Relaxed surfaces of LaNi4In6 (I-42m)

Miller indices refer to the conventional cell with roughly a = 6.7 Å, c = 9.7 Å. A slab's termination, or an adsorbate's site, needn't be the most stable one. Unless it was free, the lattice is the bulk crystal's, which may come from another functional.

A (110) slab (12 In, 2 La and 8 Ni atoms), relaxed in RPBE with the first 9 atoms held:
22
Lattice="6.8754 0 0 -0.0382 6.8753 0 0 0 23.7519" pbc="T T F"
In 4.188 0.176 11.084
Ni 1.603 0.641 11.084
In 6.685 2.687 11.084
La 3.419 3.438 11.084
Ni 6.206 5.269 11.084
Ni 6.39 0.483 12.668
In 1.401 5.444 12.854
In 1.709 1.719 13.508
In 5.128 5.157 13.508
In 4.924 1.941 8.138
Ni 3.12 3.735 8.329
In 1.539 1.77 8.566
In 5.075 5.327 8.566
In 1.395 5.45 9.295
Ni 6.425 0.448 9.537
In 4.868 1.996 14.262
Ni 2.966 3.888 14.434
Ni 2.673 1.668 15.866
Ni 5.185 4.193 15.866
La -0.02 6.857 15.889
In 0.82 3.538 16.046
In 3.303 6.035 16.046

A (110) slab (12 In, 2 La and 8 Ni atoms), relaxed in RPBE with the first 11 atoms held:
22
Lattice="6.8754 0 0 -0.0382 6.8753 0 0 0 23.7519" pbc="T T F"
In 0.82 3.538 6.456
In 3.303 6.035 6.456
Ni 2.673 1.668 6.636
Ni 5.185 4.193 6.636
La -0.02 6.857 6.613
Ni 2.966 3.888 8.068
In 4.868 1.996 8.24
In 1.709 1.719 8.994
In 5.128 5.157 8.994
In 1.401 5.444 9.648
Ni 6.39 0.483 9.834
In 4.135 0.21 11.291
In 6.65 2.739 11.291
Ni 1.571 0.665 11.412
Ni 6.181 5.301 11.412
La 3.374 3.482 11.515
Ni 6.358 0.514 12.897
In 1.328 5.517 13.233
In 1.439 1.852 13.908
In 4.993 5.426 13.908
Ni 3.063 3.791 14.192
In 4.876 1.988 14.332

A (110) slab with H added as an adsorbate (1 H, 12 In, 2 La and 8 Ni atoms), relaxed in RPBE with the first 11 atoms held:
23
Lattice="6.8754 0 0 -0.0382 6.8753 0 0 0 23.7519" pbc="T T F"
In 4.924 1.941 6.888
Ni 3.12 3.735 7.079
In 1.539 1.77 7.316
In 5.075 5.327 7.316
In 1.395 5.45 8.045
Ni 6.425 0.448 8.287
In 4.188 0.176 9.834
Ni 1.603 0.641 9.834
In 6.685 2.687 9.834
La 3.419 3.438 9.834
Ni 6.206 5.269 9.834
Ni 6.4 0.467 11.45
In 1.438 5.437 11.662
In 1.702 1.766 12.208
In 5.136 5.125 12.199
In 4.809 1.951 13.053
Ni 2.984 3.87 13.167
La 0.076 0.019 14.611
Ni 5.216 4.177 14.575
Ni 2.56 1.644 14.682
In 3.381 6.041 14.698
In 0.848 3.61 14.811
H 1.68 1.329 15.928

A (110) slab with H added as an adsorbate (1 H, 12 In, 2 La and 8 Ni atoms), relaxed in RPBE with the first 11 atoms held:
23
Lattice="6.8754 0 0 -0.0382 6.8753 0 0 0 23.7519" pbc="T T F"
In 4.924 1.941 6.888
Ni 3.12 3.735 7.079
In 1.539 1.77 7.316
In 5.075 5.327 7.316
In 1.395 5.45 8.045
Ni 6.425 0.448 8.287
In 4.188 0.176 9.834
Ni 1.603 0.641 9.834
In 6.685 2.687 9.834
La 3.419 3.438 9.834
Ni 6.206 5.269 9.834
Ni 6.416 0.455 11.416
In 1.414 5.428 11.67
In 1.712 1.726 12.23
In 5.116 5.152 12.228
In 4.874 1.988 12.886
Ni 2.916 3.933 13.22
La 6.85 0.022 14.603
Ni 2.762 1.823 14.602
Ni 5.028 4.101 14.598
In 0.664 3.511 14.708
In 3.326 6.189 14.706
H 3.481 3.375 14.802

A (110) slab with H added as an adsorbate (1 H, 12 In, 2 La and 8 Ni atoms), relaxed in RPBE with the first 11 atoms held:
23
Lattice="6.8754 0 0 -0.0382 6.8753 0 0 0 23.7519" pbc="T T F"
In 4.924 1.941 6.888
Ni 3.12 3.735 7.079
In 1.539 1.77 7.316
In 5.075 5.327 7.316
In 1.395 5.45 8.045
Ni 6.425 0.448 8.287
In 4.188 0.176 9.834
Ni 1.603 0.641 9.834
In 6.685 2.687 9.834
La 3.419 3.438 9.834
Ni 6.206 5.269 9.834
Ni 6.445 0.428 11.386
In 1.42 5.426 11.64
In 1.708 1.673 12.311
In 5.174 5.158 12.311
In 4.872 1.992 12.642
Ni 2.977 3.877 13.04
Ni 3.066 1.888 14.6
Ni 4.967 3.799 14.6
La 6.673 0.201 14.666
In 0.776 3.695 14.651
In 3.146 6.079 14.651
H 4.261 2.6 15.487

A (110) slab with OH added as an adsorbate (1 H, 12 In, 2 La, 8 Ni and 1 O atoms), relaxed in RPBE with the first 11 atoms held:
24
Lattice="6.8754 0 0 -0.0382 6.8753 0 0 0 23.7519" pbc="T T F"
In 4.924 1.941 6.888
Ni 3.12 3.735 7.079
In 1.539 1.77 7.316
In 5.075 5.327 7.316
In 1.395 5.45 8.045
Ni 6.425 0.448 8.287
In 4.188 0.176 9.834
Ni 1.603 0.641 9.834
In 6.685 2.687 9.834
La 3.419 3.438 9.834
Ni 6.206 5.269 9.834
Ni 6.401 0.472 11.273
In 1.411 5.434 11.641
In 1.631 1.669 12.289
In 5.177 5.235 12.289
In 4.94 1.924 12.85
Ni 2.998 3.856 13.054
Ni 2.885 1.814 14.521
Ni 5.039 3.98 14.521
In 0.805 3.669 14.635
In 3.173 6.05 14.635
La 6.689 0.186 15.255
O 6.569 0.304 17.348
H 6.461 0.411 18.303

A (110) slab with OH added as an adsorbate (1 H, 12 In, 2 La, 8 Ni and 1 O atoms), relaxed in RPBE with the first 11 atoms held:
24
Lattice="6.8754 0 0 -0.0382 6.8753 0 0 0 23.7519" pbc="T T F"
In 4.924 1.941 6.888
Ni 3.12 3.735 7.079
In 1.539 1.77 7.316
In 5.075 5.327 7.316
In 1.395 5.45 8.045
Ni 6.425 0.448 8.287
In 4.188 0.176 9.834
Ni 1.603 0.641 9.834
In 6.685 2.687 9.834
La 3.419 3.438 9.834
Ni 6.206 5.269 9.834
Ni 6.382 0.478 11.391
In 1.438 5.453 11.648
In 1.683 1.711 12.235
In 5.203 5.121 12.217
In 4.817 1.907 13.015
Ni 3.002 3.846 13.107
In 0.819 3.75 14.592
Ni 5.144 4.077 14.557
In 3.408 6.054 14.577
Ni 2.598 1.723 14.688
La 0.084 0.179 14.865
O 1.477 1.106 16.408
H 1.567 1.714 17.157

A (110) slab (12 In, 2 La and 8 Ni atoms), relaxed in RPBE with the first 11 atoms held:
22
Lattice="6.8754 0 0 -0.0382 6.8753 0 0 0 23.7519" pbc="T T F"
In 4.924 1.941 6.888
Ni 3.12 3.735 7.079
In 1.539 1.77 7.316
In 5.075 5.327 7.316
In 1.395 5.45 8.045
Ni 6.425 0.448 8.287
In 4.188 0.176 9.834
Ni 1.603 0.641 9.834
In 6.685 2.687 9.834
La 3.419 3.438 9.834
Ni 6.206 5.269 9.834
Ni 6.406 0.466 11.411
In 1.42 5.426 11.674
In 1.687 1.761 12.207
In 5.086 5.178 12.207
In 4.871 1.993 12.989
Ni 2.985 3.869 13.181
Ni 2.661 1.654 14.58
Ni 5.198 4.205 14.58
La -0.022 6.86 14.608
In 0.837 3.548 14.8
In 3.294 6.019 14.8
